Relaxed structures: F-43m CuI(110) on I-42d CuInS2(101)

4 cells of CuI(110) on 3 of CuInS2(101), with [1-11] along [1-3-1]; the film is strained by +3.5% and −2.6% in the plane and −1.0% along its normal. The learned potential PET-MAD placed the film on the substrate, for up to three pairs of terminations. DFT then relaxed up to 6 Å on each side of the interface, with the rest of the substrate held and the rest of the film rigid, and the same atoms of each slab alone.

The interface (66 Cu, 36 I, 30 In and 60 S atoms), relaxed in r2SCAN+rVV10:
192
Lattice="8.2456 6.1944 0 -8.2456 6.1944 0 0 0 56" pbc="T T F"
S 1.465 2.058 6.861
S -1.284 8.253 6.861
S 4.213 8.253 6.861
Cu -0.006 0.662 7.498
Cu -2.754 6.857 7.498
Cu 2.743 6.857 7.498
Cu 0.31 3.42 8.149
Cu -2.439 9.614 8.149
Cu 3.059 9.614 8.149
S -4.255 5.568 8.329
S 1.242 5.568 8.329
S 6.739 5.568 8.329
In -5.601 7.635 8.909
In -0.104 7.635 8.909
In 5.393 7.635 8.909
S -1.273 3.237 9.693
S 4.224 3.237 9.693
S 1.476 9.432 9.693
In -2.747 5.154 10.278
In 2.75 5.154 10.278
In 0.001 11.348 10.278
S -6.851 7.053 11.017
S -1.354 7.053 11.017
S 4.143 7.053 11.017
Cu 0.013 2.629 11.5
Cu -2.736 8.823 11.5
Cu 2.762 8.823 11.5
S -4.282 4.486 12.111
S 1.215 4.486 12.111
S -1.534 10.68 12.111
Cu -5.497 6.339 12.727
Cu 0 6.339 12.727
Cu 5.497 6.339 12.727
S -1.374 1.927 13.2
S -4.123 8.122 13.2
S 1.374 8.122 13.2
In -2.748 3.852 13.959
In 2.748 3.852 13.959
In 0 10.046 13.959
S -6.712 5.705 14.575
S -1.215 5.705 14.575
S 4.282 5.705 14.575
In 0 1.364 15.19
In -2.748 7.559 15.19
In 2.748 7.559 15.19
S -4.123 3.289 15.949
S 1.374 3.289 15.949
S -1.374 9.483 15.949
Cu -5.497 5.071 16.422
Cu 0 5.071 16.422
Cu 5.497 5.071 16.422
S -4.282 6.925 17.038
S 1.215 6.925 17.038
S 6.712 6.925 17.038
Cu -2.748 2.584 17.653
Cu 2.748 2.584 17.653
Cu 0 8.778 17.653
S -1.374 4.367 18.126
S 4.123 4.367 18.126
S 1.374 10.561 18.126
In 0 0.097 18.885
In -2.748 6.291 18.885
In 2.749 6.291 18.885
S 1.534 1.95 19.501
S -1.215 8.144 19.501
S 4.282 8.144 19.501
In 0 3.803 20.117
In -2.748 9.998 20.117
In 2.748 9.998 20.117
S -4.123 5.728 20.875
S 1.374 5.728 20.875
S 6.871 5.728 20.875
Cu -5.497 7.51 21.348
Cu 0 7.51 21.348
Cu 5.497 7.51 21.348
S -1.534 3.17 21.964
S 3.963 3.17 21.964
S 1.215 9.364 21.964
Cu -2.748 5.023 22.58
Cu 2.748 5.023 22.58
Cu 0 11.217 22.58
S -6.871 6.806 23.052
S -1.374 6.806 23.052
S 4.123 6.806 23.052
In 0 2.536 23.811
In -2.748 8.73 23.811
In 2.748 8.73 23.811
S -3.963 4.389 24.427
S 1.534 4.389 24.427
S -1.215 10.584 24.427
In -5.497 6.243 25.043
In 0 6.243 25.043
In 5.497 6.243 25.043
S -1.385 1.994 25.783
S 1.403 8.136 25.837
S -4.151 8.194 25.771
Cu 0.05 9.944 26.236
Cu -2.848 3.695 26.327
Cu 2.695 3.755 26.32
S -1.552 5.546 26.845
S -7.034 5.625 26.863
S 3.924 5.623 26.863
Cu 0.037 1.323 27.444
Cu -2.68 7.457 27.355
Cu 2.711 7.428 27.643
S -1.367 9.243 27.898
S 1.411 3.059 28.094
S 4.077 9.226 28.081
In 5.564 5.052 28.627
In -5.506 5.039 28.734
In -0.114 4.928 28.763
S -3.968 6.943 29.174
S 7.053 6.871 29.222
S 1.415 6.743 29.495
In 0.059 8.82 29.858
In 2.95 2.698 30.042
In -2.746 2.389 30.073
Cu -2.593 6.064 30.585
S 4.456 4.495 30.722
S 1.43 10.647 30.707
S -1.348 4.311 30.824
Cu 1.265 6.488 31.849
Cu -7.337 5.88 32.3
I -1.152 7.826 32.267
I 3.392 7.979 32.286
Cu 4.947 5.87 32.423
I -5.39 7.619 32.572
I -1.125 1.175 32.705
I 1.019 4.848 34.08
I -3.023 4.762 34.342
Cu -1.012 3.155 34.396
Cu 2.884 3.12 34.531
Cu -1.061 9.245 34.507
Cu 3.269 9.335 34.529
I 1.055 10.697 34.535
I 5.069 4.513 34.598
Cu 1.062 6.087 36.405
I -0.995 1.603 36.529
Cu -3.104 6.142 36.495
Cu -7.25 6.155 36.521
Cu 5.217 6.212 36.549
I -1.011 7.681 36.548
I 3.113 7.713 36.52
I -5.185 7.719 36.555
Cu -1.018 3.076 38.613
Cu 3.104 3.076 38.613
I -3.08 4.646 38.613
I 1.043 4.646 38.613
I 5.166 4.646 38.613
Cu -1.018 9.271 38.613
Cu 3.104 9.271 38.613
I 1.043 10.841 38.613
I -1.018 1.549 40.708
Cu -7.202 6.173 40.708
Cu -3.08 6.173 40.708
Cu 1.043 6.173 40.708
Cu 5.166 6.173 40.708
I -5.141 7.744 40.708
I -1.018 7.744 40.708
I 3.104 7.744 40.708
Cu -1.018 3.076 42.803
Cu 3.104 3.076 42.803
I -3.08 4.646 42.803
I 1.043 4.646 42.803
I 5.166 4.646 42.803
Cu -1.018 9.271 42.803
Cu 3.104 9.271 42.803
I 1.043 10.841 42.803
I -1.016 1.444 44.801
I -5.139 7.638 44.801
I -1.016 7.638 44.801
I 3.106 7.638 44.801
Cu -7.201 6.098 45.09
Cu -3.078 6.098 45.09
Cu 1.045 6.098 45.09
Cu 5.168 6.097 45.09
Cu -0.982 2.721 47.042
Cu 3.141 2.721 47.042
I -3.057 4.393 46.972
I 1.065 4.393 46.972
I 5.188 4.393 46.972
Cu -0.982 8.915 47.042
Cu 3.141 8.915 47.042
I 1.065 10.587 46.972
Cu -7.234 6.838 47.813
Cu -3.111 6.838 47.813
Cu 1.012 6.838 47.813
Cu 5.135 6.838 47.813
I -1.047 1.339 49.157
I -5.17 7.533 49.157
I -1.047 7.533 49.157
I 3.076 7.533 49.157

The strained slab of F-43m CuI(110) alone (36 Cu and 36 I atoms), relaxed in r2SCAN+rVV10:
72
Lattice="8.2456 6.1944 0 -8.2456 6.1944 0 0 0 30.24" pbc="T T F"
I -1.035 1.353 6.682
I -5.145 7.547 6.701
I 3.103 7.547 6.711
I -1.03 7.554 6.682
Cu -7.221 6.606 7.808
Cu 1.025 6.596 7.803
Cu -3.08 7.15 8.228
Cu 5.167 7.155 8.247
Cu -1.151 2.747 8.804
Cu 3.269 2.769 8.807
I -3.06 4.523 8.791
I 5.181 4.519 8.788
Cu -1.15 8.948 8.804
Cu 3.274 8.973 8.812
I 1.05 4.321 8.887
I 1.051 10.521 8.885
Cu -7.2 6.062 10.752
Cu -3.078 6.133 10.765
Cu 1.045 6.06 10.751
Cu 5.165 6.132 10.76
I -1 1.451 11.02
I -5.155 7.648 11.017
I -0.998 7.647 11.018
I 3.09 7.648 11.017
Cu -1.017 3.078 13.027
Cu 3.106 3.078 13.027
I -3.078 4.649 13.027
I 1.044 4.649 13.027
I 5.167 4.649 13.027
Cu -1.017 9.273 13.027
Cu 3.106 9.273 13.027
I 1.044 10.843 13.027
I -1.017 1.551 15.121
Cu -7.201 6.175 15.121
Cu -3.078 6.175 15.121
Cu 1.045 6.175 15.121
Cu 5.167 6.175 15.121
I -5.14 7.746 15.121
I -1.017 7.746 15.121
I 3.106 7.746 15.121
Cu -1.017 3.078 17.216
Cu 3.106 3.078 17.216
I -3.078 4.649 17.216
I 1.044 4.649 17.216
I 5.167 4.649 17.216
Cu -1.017 9.273 17.216
Cu 3.106 9.273 17.216
I 1.044 10.843 17.216
I -1.015 1.446 19.215
I -5.138 7.64 19.215
I -1.015 7.64 19.215
I 3.108 7.64 19.215
Cu -7.199 6.1 19.503
Cu -3.077 6.1 19.503
Cu 1.046 6.1 19.503
Cu 5.169 6.1 19.503
I -3.056 4.395 21.385
I 1.067 4.395 21.385
I 5.19 4.395 21.385
I 1.067 10.589 21.385
Cu -0.98 2.723 21.456
Cu 3.143 2.723 21.456
Cu -0.98 8.917 21.456
Cu 3.143 8.917 21.456
Cu -7.232 6.84 22.226
Cu -3.109 6.84 22.226
Cu 1.013 6.84 22.226
Cu 5.136 6.84 22.226
I -1.046 1.341 23.57
I -5.168 7.535 23.57
I -1.046 7.535 23.57
I 3.077 7.535 23.57

The interface (66 Cu, 36 I, 30 In and 60 S atoms), relaxed in r2SCAN+rVV10:
192
Lattice="8.2456 6.1944 0 -8.2456 6.1944 0 0 0 56" pbc="T T F"
S -4.144 5.666 6.834
S 1.353 5.666 6.834
S 6.85 5.666 6.834
S -1.138 3.288 8.035
S 4.359 3.288 8.035
S 1.611 9.483 8.035
In -5.107 7.411 8.118
In 0.39 7.411 8.118
In 5.887 7.411 8.118
In -2.731 5.019 8.699
In 2.766 5.019 8.699
In 0.017 11.214 8.699
S -6.98 7.021 9.616
S -1.483 7.021 9.616
S 4.014 7.021 9.616
Cu -0.102 2.672 9.974
Cu -2.851 8.867 9.974
Cu 2.646 8.867 9.974
S -4.26 4.461 10.618
S 1.237 4.461 10.618
S -1.512 10.655 10.618
Cu -5.479 6.309 11.22
Cu 0.018 6.309 11.22
Cu 5.515 6.309 11.22
S -1.388 1.922 11.73
S -4.137 8.117 11.73
S 1.36 8.117 11.73
In -2.748 3.852 12.478
In 2.748 3.852 12.478
In 0 10.046 12.478
S -6.712 5.705 13.094
S -1.215 5.705 13.094
S 4.282 5.705 13.094
In 0 1.364 13.71
In -2.748 7.559 13.71
In 2.748 7.559 13.71
S -4.123 3.289 14.468
S 1.374 3.289 14.468
S -1.374 9.483 14.468
Cu -5.497 5.071 14.941
Cu 0 5.071 14.941
Cu 5.497 5.071 14.941
S -4.282 6.925 15.557
S 1.215 6.925 15.557
S 6.712 6.925 15.557
Cu -2.748 2.584 16.173
Cu 2.748 2.584 16.173
Cu 0 8.778 16.173
S -1.374 4.367 16.646
S 4.123 4.367 16.646
S 1.374 10.561 16.646
In 0 0.097 17.404
In -2.748 6.291 17.404
In 2.749 6.291 17.404
S 1.534 1.95 18.02
S -1.215 8.144 18.02
S 4.282 8.144 18.02
In 0 3.803 18.636
In -2.748 9.998 18.636
In 2.748 9.998 18.636
S -4.123 5.728 19.395
S 1.374 5.728 19.395
S 6.871 5.728 19.395
Cu -5.497 7.51 19.867
Cu 0 7.51 19.867
Cu 5.497 7.51 19.867
S -1.534 3.17 20.483
S 3.963 3.17 20.483
S 1.215 9.364 20.483
Cu -2.748 5.023 21.099
Cu 2.748 5.023 21.099
Cu 0 11.217 21.099
S -6.871 6.806 21.572
S -1.374 6.806 21.572
S 4.123 6.806 21.572
In 0 2.536 22.331
In -2.748 8.73 22.331
In 2.748 8.73 22.331
S -3.963 4.389 22.946
S 1.534 4.389 22.946
S -1.215 10.584 22.946
In -5.497 6.243 23.562
In 0 6.243 23.562
In 5.497 6.243 23.562
S -1.374 1.972 24.321
S -4.123 8.167 24.321
S 1.374 8.167 24.321
Cu -2.748 3.755 24.794
Cu 2.748 3.755 24.794
Cu 0 9.95 24.794
S -7.031 5.609 25.41
S -1.534 5.609 25.41
S 3.963 5.609 25.41
Cu -0.013 1.262 26.034
Cu -2.762 7.457 26.033
Cu 2.728 7.451 26.041
S 1.364 3.048 26.479
S -1.344 9.205 26.495
S 4.142 9.203 26.491
In -5.489 4.912 27.237
In 0.019 4.972 27.231
In 5.582 4.982 27.178
S -4.024 6.846 27.866
S 7.077 6.827 27.921
S 1.49 6.865 27.896
In -2.77 2.448 28.541
In 2.641 2.452 28.536
In -0.134 8.642 28.623
S 4.083 4.448 29.086
S -1.55 4.562 29.098
S 1.338 10.607 29.228
Cu 3.092 6.466 29.369
Cu -2.526 6.63 29.515
Cu -7.869 6.445 29.568
Cu -2.718 9.503 30.191
S 1.306 2.034 30.542
Cu -0.152 3.624 30.495
S 4.212 7.978 30.537
Cu 2.941 9.745 30.46
S -1.31 8.011 30.76
Cu -2.65 6.772 32.137
Cu -7.013 6.756 32.238
Cu 5.162 6.866 32.236
I -0.962 11.551 32.222
I -4.815 5.336 32.332
I 3.25 5.034 32.488
I -0.76 4.963 32.666
Cu 1.299 6.111 33.661
Cu -0.978 9.998 34.298
Cu -4.845 3.754 34.401
I -2.857 8.219 34.379
I 1.21 8.513 34.379
I 1.237 1.916 34.509
Cu 3.251 3.516 34.543
I 5.284 8.205 34.479
Cu -0.83 3.413 34.724
Cu 1.241 6.772 36.314
Cu -2.872 6.734 36.499
I -0.877 11.3 36.543
I -4.916 5.139 36.577
I 3.25 5.119 36.58
I -0.81 5.163 36.618
Cu -7.031 6.61 36.599
Cu 5.314 6.672 36.552
I 1.222 2.003 38.64
Cu -0.839 3.573 38.64
Cu 3.284 3.573 38.64
I -2.9 8.197 38.64
I 1.222 8.197 38.64
I 5.345 8.197 38.64
Cu -0.839 9.767 38.64
Cu 3.284 9.767 38.64
I -4.962 5.1 40.734
I -0.839 5.1 40.734
I 3.284 5.1 40.734
Cu -7.023 6.67 40.734
Cu -2.9 6.67 40.734
Cu 1.223 6.67 40.734
Cu 5.345 6.67 40.734
I -0.839 11.294 40.734
I 1.222 2.003 42.829
Cu -0.839 3.573 42.829
Cu 3.284 3.573 42.829
I -2.9 8.197 42.829
I 1.222 8.197 42.829
I 5.345 8.197 42.829
Cu -0.839 9.767 42.829
Cu 3.284 9.767 42.829
I -4.96 5.205 44.827
I -0.837 5.205 44.827
I 3.286 5.205 44.827
I -0.837 11.4 44.827
Cu -7.021 6.746 45.116
Cu -2.898 6.746 45.116
Cu 1.224 6.746 45.116
Cu 5.347 6.746 45.116
I -2.878 2.256 46.998
I 1.245 2.256 46.998
I -2.878 8.45 46.998
I 1.245 8.45 46.998
Cu -4.925 3.928 47.069
Cu -0.802 3.928 47.069
Cu 3.321 3.928 47.069
Cu -0.802 10.123 47.069
Cu -7.054 6.005 47.839
Cu -2.931 6.005 47.839
Cu 1.191 6.005 47.839
Cu 5.314 6.005 47.839
I -4.99 5.31 49.183
I -0.868 5.31 49.183
I 3.255 5.31 49.183
I -0.868 11.504 49.183
